Relaxed surfaces of TiAuAl2 (P4/mmm)

Miller indices refer to the conventional cell with roughly a = 4.1 Å, c = 3.8 Å. A slab's termination, or an adsorbate's site, needn't be the most stable one. Unless it was free, the lattice is the bulk crystal's, which may come from another functional.

A (111) slab (8 Al, 4 Au and 4 Ti atoms), relaxed in RPBE:
16
Lattice="5.6545 0 0 2.6612 4.9891 0 0 0 21.682" pbc="T T F"
Al 4.406 0.89 7.219
Al 2.859 3.469 7.219
Au 1.533 0.92 7.257
Ti 5.668 3.401 7.548
Ti 2.917 1.75 9.53
Al 5.745 1.73 9.74
Al 4.23 4.255 9.74
Au 7.14 4.284 9.694
Al 3.235 0.265 11.942
Al 1.756 2.73 11.942
Au 4.501 2.7 11.988
Ti 0.409 0.245 12.152
Ti 5.972 3.583 14.134
Au 1.792 1.075 14.425
Al 4.574 1.105 14.463
Al 3.128 3.515 14.463

A (111) slab with H added as an adsorbate (24 Al, 12 Au, 1 H and 12 Ti atoms), relaxed in RPBE with the first 24 atoms held:
49
Lattice="8.3157 4.9891 0 -0.332 9.9782 0 0 0 21.682" pbc="T T F"
Au 1.533 0.92 6.007
Al 2.859 3.469 5.969
Al 1.413 5.879 5.969
Au 4.195 5.909 6.007
Al 7.067 5.879 5.969
Al -0.135 8.458 5.969
Al 5.52 8.458 5.969
Al 4.074 10.868 5.969
Au 6.856 10.898 6.007
Ti 0.014 3.401 6.298
Ti 5.668 3.401 6.298
Ti 2.675 8.39 6.298
Ti 2.917 1.75 8.28
Ti -0.077 6.739 8.28
Ti 5.578 6.739 8.28
Au 1.486 4.284 8.444
Au 7.14 4.284 8.444
Au 4.147 9.273 8.444
Al 0.09 1.73 8.49
Al 4.23 4.255 8.49
Al 2.752 6.719 8.49
Al 1.237 9.244 8.49
Al 6.892 9.244 8.49
Al 5.413 11.708 8.49
Al 1.74 2.723 10.701
Au 4.494 2.711 10.731
Al 5.882 5.243 10.701
Al 0.228 5.254 10.697
Al 4.403 7.712 10.718
Au 7.168 7.678 10.731
Al 2.89 10.233 10.718
Al 7.073 12.696 10.697
Au 1.518 7.696 10.751
Ti 0.39 0.235 10.888
Ti 3.052 5.223 10.888
Ti 5.712 10.212 10.893
Ti 0.307 3.594 12.9
Ti 5.645 13.546 12.9
Ti 3.022 8.598 12.965
Au 1.766 1.095 13.17
Al 3.118 3.528 13.217
Au 4.459 6.032 13.17
Al 1.589 6.103 13.199
Al 7.242 6.079 13.217
Al 0.146 8.508 13.199
Al 5.799 8.471 13.188
Au 7.089 11.038 13.165
Al 4.217 11.108 13.188
H 4.308 9.369 14.11

A (111) slab with OH added as an adsorbate (24 Al, 12 Au, 1 H, 1 O and 12 Ti atoms), relaxed in RPBE with the first 24 atoms held:
50
Lattice="8.3157 4.9891 0 -0.332 9.9782 0 0 0 21.682" pbc="T T F"
Au 1.533 0.92 6.007
Al 2.859 3.469 5.969
Al 1.413 5.879 5.969
Au 4.195 5.909 6.007
Al 7.067 5.879 5.969
Al -0.135 8.458 5.969
Al 5.52 8.458 5.969
Al 4.074 10.868 5.969
Au 6.856 10.898 6.007
Ti 0.014 3.401 6.298
Ti 5.668 3.401 6.298
Ti 2.675 8.39 6.298
Ti 2.917 1.75 8.28
Ti -0.077 6.739 8.28
Ti 5.578 6.739 8.28
Au 1.486 4.284 8.444
Au 7.14 4.284 8.444
Au 4.147 9.273 8.444
Al 0.09 1.73 8.49
Al 4.23 4.255 8.49
Al 2.752 6.719 8.49
Al 1.237 9.244 8.49
Al 6.892 9.244 8.49
Al 5.413 11.708 8.49
Al 0.218 5.204 10.711
Al 5.873 5.244 10.689
Au 1.5 7.694 10.718
Al 4.415 7.697 10.692
Al 2.889 10.222 10.673
Au 4.175 12.668 10.719
Al 7.069 12.683 10.693
Al 1.747 2.702 10.78
Au 7.171 7.7 10.757
Ti 0.365 0.223 10.853
Ti 3.036 5.204 10.938
Ti 5.7 10.21 10.901
Ti 3.047 8.583 12.888
Ti 5.673 13.567 12.882
Ti 0.413 3.607 13.057
Al 1.565 6.247 13.072
Au 1.497 10.879 13.08
Au 4.487 6.077 13.166
Al 7.269 6.111 13.178
Al 0.126 8.532 13.227
Al 5.853 8.518 13.201
Al 4.26 11.109 13.207
Au 7.13 11.073 13.154
Al 3.253 3.578 13.285
O 1.816 3.681 14.56
H 1.798 2.939 15.195

A (111) slab with OH added as an adsorbate (24 Al, 12 Au, 1 H, 1 O and 12 Ti atoms), relaxed in RPBE with the first 24 atoms held:
50
Lattice="8.3157 4.9891 0 -0.332 9.9782 0 0 0 21.682" pbc="T T F"
Au 1.533 0.92 6.007
Al 2.859 3.469 5.969
Al 1.413 5.879 5.969
Au 4.195 5.909 6.007
Al 7.067 5.879 5.969
Al -0.135 8.458 5.969
Al 5.52 8.458 5.969
Al 4.074 10.868 5.969
Au 6.856 10.898 6.007
Ti 0.014 3.401 6.298
Ti 5.668 3.401 6.298
Ti 2.675 8.39 6.298
Ti 2.917 1.75 8.28
Ti -0.077 6.739 8.28
Ti 5.578 6.739 8.28
Au 1.486 4.284 8.444
Au 7.14 4.284 8.444
Au 4.147 9.273 8.444
Al 0.09 1.73 8.49
Al 4.23 4.255 8.49
Al 2.752 6.719 8.49
Al 1.237 9.244 8.49
Al 6.892 9.244 8.49
Al 5.413 11.708 8.49
Al 1.746 2.716 10.689
Au 4.505 2.703 10.746
Al 0.22 5.245 10.686
Al 5.88 5.238 10.748
Au 1.512 7.68 10.717
Al 4.4 7.703 10.687
Au 7.156 7.698 10.717
Al 2.886 10.24 10.689
Al 7.059 12.7 10.749
Ti 0.384 0.23 10.9
Ti 3.032 5.219 10.896
Ti 5.7 10.196 10.895
Ti 0.343 3.595 12.884
Ti 3.001 8.587 12.883
Ti 5.642 13.56 12.99
Au 1.811 1.086 13.15
Au 4.437 6.109 13.136
Au 7.148 11.012 13.135
Al 3.146 3.524 13.203
Al 1.585 6.109 13.215
Al 7.281 6.163 13.194
Al 0.216 8.516 13.2
Al 5.803 8.5 13.215
Al 4.259 11.093 13.203
O 7.032 14.384 14.357
H 6.923 14.311 15.324

A (111) slab with OH added as an adsorbate (24 Al, 12 Au, 1 H, 1 O and 12 Ti atoms), relaxed in RPBE with the first 24 atoms held:
50
Lattice="8.3157 4.9891 0 -0.332 9.9782 0 0 0 21.682" pbc="T T F"
Au 1.533 0.92 6.007
Al 2.859 3.469 5.969
Al 1.413 5.879 5.969
Au 4.195 5.909 6.007
Al 7.067 5.879 5.969
Al -0.135 8.458 5.969
Al 5.52 8.458 5.969
Al 4.074 10.868 5.969
Au 6.856 10.898 6.007
Ti 0.014 3.401 6.298
Ti 5.668 3.401 6.298
Ti 2.675 8.39 6.298
Ti 2.917 1.75 8.28
Ti -0.077 6.739 8.28
Ti 5.578 6.739 8.28
Au 1.486 4.284 8.444
Au 7.14 4.284 8.444
Au 4.147 9.273 8.444
Al 0.09 1.73 8.49
Al 4.23 4.255 8.49
Al 2.752 6.719 8.49
Al 1.237 9.244 8.49
Al 6.892 9.244 8.49
Al 5.413 11.708 8.49
Al 1.749 2.725 10.68
Al 0.22 5.249 10.678
Au 1.49 7.675 10.734
Al 4.403 7.702 10.678
Au 7.141 7.681 10.734
Al 2.895 10.238 10.68
Au 4.541 2.725 10.766
Al 5.88 5.201 10.776
Al 7.025 12.719 10.775
Ti 0.405 0.243 10.882
Ti 3.04 5.222 10.878
Ti 5.706 10.203 10.878
Ti 0.35 3.611 12.879
Ti 3.019 8.586 12.879
Al 3.119 3.505 13.144
Au 4.462 6.12 13.114
Al 7.272 6.203 13.127
Al 0.248 8.485 13.127
Au 7.168 11.034 13.114
Al 4.229 11.079 13.144
Au 1.798 1.078 13.179
Al 1.628 6.098 13.215
Al 5.816 8.544 13.215
Ti 6.008 3.604 13.335
O 6.176 3.717 15.124
H 6.259 3.816 16.08
